Relaxed point defects in Hf3ZrC2 (R-3m)

Each is one defect in a periodic cell, named by the atoms that it adds and removes. Nearby atoms may have rearranged, and its site needn't be the most stable one. Unless it was free, the lattice is the bulk crystal's, which may come from another functional.

One C vacancy (C15Hf24Zr8), relaxed in r2SCAN:
47
Lattice="0 7.6133 5.2797 6.5933 -3.8066 5.2797 6.5933 3.8066 -5.2797" pbc="T T T"
Hf 1.635 0.961 -1.269
Hf 4.958 0.961 -1.269
Zr 6.583 3.797 -1.292
Hf 9.89 3.793 -1.258
Hf 8.246 0.955 -1.228
Hf 11.534 0.955 -1.228
Hf 3.297 3.771 -1.224
Hf 4.958 6.666 -1.225
Hf 8.237 6.684 -1.231
Hf 6.612 9.515 -1.22
C 6.603 0 0
C 9.89 0 0
C 13.177 0 0
C 4.946 2.853 -0.007
C 8.244 2.857 0
C 3.297 5.711 0.001
C 6.593 5.71 0
C 4.943 8.563 0
C 8.241 8.567 0.007
Hf 6.575 1.905 1.22
Hf 4.95 4.736 1.231
Hf 8.228 4.754 1.225
Zr 3.297 1.905 1.321
Zr 9.89 1.903 1.289
Zr 6.603 7.623 1.292
Zr 6.603 -0.01 3.988
Hf 4.95 2.877 4.049
Zr 3.297 5.708 3.959
Zr 9.89 5.71 3.99
Hf 8.228 2.86 4.055
Hf 6.575 5.708 4.059
C 8.241 -0.954 5.273
C 4.943 -0.95 5.279
C 3.297 1.902 5.279
C 6.593 1.903 5.28
C 4.946 4.761 5.286
C 8.244 4.756 5.28
Hf 6.612 -1.901 6.5
Hf 4.958 0.947 6.504
Hf 8.237 0.93 6.511
Hf 3.297 3.843 6.503
Hf 9.89 3.821 6.538
Hf 1.635 6.652 6.548
Hf 4.958 6.652 6.548
Hf 8.246 6.658 6.508
Hf 11.534 6.658 6.508
Zr 6.583 3.816 6.571
